Relaxed surfaces of SbFeRh (F-43m)

Miller indices refer to the conventional cell with roughly a = 6.0 Å. A slab's termination, or an adsorbate's site, needn't be the most stable one. Unless it was free, the lattice is the bulk crystal's, which may come from another functional.

A (311) slab (6 Fe, 6 Rh and 6 Sb atoms, net moment 22.2 μB), relaxed in r2SCAN with the first 8 atoms held:
18
Lattice="4.2737 0 0 -2.1369 7.0872 0 0 0 24.8184" pbc="T T F"
Rh 2.137 4.51 10.359
Fe 2.137 1.933 10.815
Sb 0 3.866 11.726
Rh 0 1.289 12.181
Fe 2.137 5.799 12.637
Sb 2.137 0.644 13.548
Rh 0 5.154 14.004
Fe 0 2.577 14.459
Sb 2.135 3.423 7.836
Rh 2.137 0.868 8.694
Fe 0 5.146 9.011
Fe -0.001 2.679 9.303
Sb 2.137 7.045 9.802
Sb 2.137 4.492 15.393
Rh 2.137 1.911 15.756
Fe 0 6.484 16.278
Sb 0 1.386 17.18
Rh 2.137 5.953 17.467

A (331) slab (8 Fe, 8 Rh and 8 Sb atoms, net moment 28.7 μB), relaxed in r2SCAN with the first 10 atoms held:
24
Lattice="4.2737 0 0 2.1369 9.3144 0 0 0 24.7394" pbc="T T F"
Rh 2.137 8.334 10.29
Sb 4.274 6.863 10.636
Fe 4.274 3.922 11.33
Rh 2.137 2.451 11.676
Sb 4.274 0.98 12.023
Fe 2.137 7.353 12.716
Rh 4.274 5.883 13.063
Sb 2.137 4.412 13.41
Fe 2.137 1.471 14.103
Rh 0 0 14.45
Rh 2.136 1.181 7.74
Sb 2.136 8.997 7.686
Fe 2.135 6.347 8.71
Sb 2.136 3.451 9.006
Rh 4.272 4.892 9.053
Fe 4.273 1.878 9.462
Fe 2.136 0.452 9.981
Sb 4.274 7.867 14.714
Fe 4.276 4.83 15.537
Rh 2.139 3.403 15.776
Sb 4.275 1.874 16.332
Fe 2.138 8.316 16.765
Rh 4.275 6.893 17.02
Sb 2.138 5.465 17.479

A (111) slab (4 Fe, 4 Rh and 4 Sb atoms, net moment 15.3 μB), relaxed in r2SCAN with the first 6 atoms held:
12
Lattice="4.2737 0 0 -2.1369 3.7012 0 0 0 26.5532" pbc="T T F"
Fe 2.137 1.234 10.659
Rh 0 0 11.532
Sb 0 2.467 12.404
Fe 0 0 14.149
Rh 0 2.467 15.021
Sb 2.137 1.234 15.894
Fe 0 2.467 7.505
Rh 2.137 1.234 8.083
Sb 0 0 8.89
Fe 0 2.467 17.678
Rh 2.137 1.234 18.447
Sb 0 0 19.328

A (211) slab (9 Fe, 9 Rh and 9 Sb atoms, net moment 33.3 μB), relaxed in r2SCAN with the first 12 atoms held:
27
Lattice="4.2737 0 0 0 10.4685 0 0 0 25.4435" pbc="T T F"
Fe 2.137 1.745 10.871
Rh 2.137 4.362 10.871
Sb 2.137 6.979 10.871
Rh 0 0.872 12.105
Sb 0 3.489 12.105
Fe 0 8.724 12.105
Sb 2.137 0 13.339
Fe 2.137 5.234 13.339
Rh 2.137 7.851 13.339
Fe 0 1.745 14.572
Rh 0 4.362 14.572
Sb 0 6.979 14.572
Sb 2.137 3.888 8.199
Rh 2.137 1.205 8.568
Fe 2.137 8.964 8.807
Sb 0 0.051 9.49
Fe 0 2.772 9.488
Fe 0 5.267 9.581
Rh 0 7.915 9.734
Rh 2.137 0.835 15.751
Sb 2.137 3.444 15.815
Fe 2.137 8.731 15.844
Sb 0 0.002 17.002
Fe 0 5.276 17.041
Rh 0 7.852 16.969
Rh 2.137 4.532 18.106
Sb 2.137 7.062 18.262

A (210) slab (16 Fe, 16 Rh and 16 Sb atoms, net moment 58.5 μB), relaxed in r2SCAN:
48
Lattice="6.044 0 0 0 13.5147 0 0 0 25.1518" pbc="T T F"
Rh 4.586 1.924 7.391
Sb 0.099 13.414 7.721
Sb 2.951 6.772 7.91
Fe 3.098 0.08 8.079
Rh 4.489 11.53 8.628
Rh 1.411 4.738 8.709
Sb 6.018 9.451 8.949
Fe 2.859 9.34 9.116
Fe 5.96 2.625 9.243
Sb 2.919 2.738 9.172
Rh 1.433 0.656 9.915
Fe 1.373 7.416 9.89
Rh 4.476 7.502 9.98
Fe 2.906 5.444 10.534
Sb 2.91 12.092 10.547
Fe 5.936 12.142 10.49
Sb 5.832 5.357 10.563
Rh 1.413 10.041 11.141
Rh 4.411 3.317 11.265
Fe 2.924 1.329 11.898
Sb 5.92 1.294 11.926
Fe 5.96 8.137 11.919
Sb 3.002 8.123 12.01
Rh 1.377 6.135 12.545
Rh 4.399 12.786 12.607
Sb 6.024 10.797 13.141
Sb 2.898 4.112 13.226
Fe 2.938 10.784 13.233
Fe 5.946 4.077 13.254
Rh 1.389 2.089 13.887
Rh 4.435 8.88 14.011
Sb 2.81 0.049 14.589
Sb 5.932 6.829 14.605
Fe 5.928 13.476 14.618
Fe 2.914 6.779 14.662
Rh 4.455 4.75 15.237
Rh 1.454 11.418 15.171
Fe 4.395 11.505 15.262
Fe 2.938 2.781 15.909
Sb 5.941 2.668 15.98
Fe 5.881 9.581 16.036
Sb 2.996 9.469 16.203
Rh 4.433 0.668 16.443
Rh 1.467 7.39 16.524
Fe 0.076 5.326 17.073
Sb 5.973 12.148 17.241
Sb 3.121 5.507 17.431
Rh 1.564 3.482 17.76
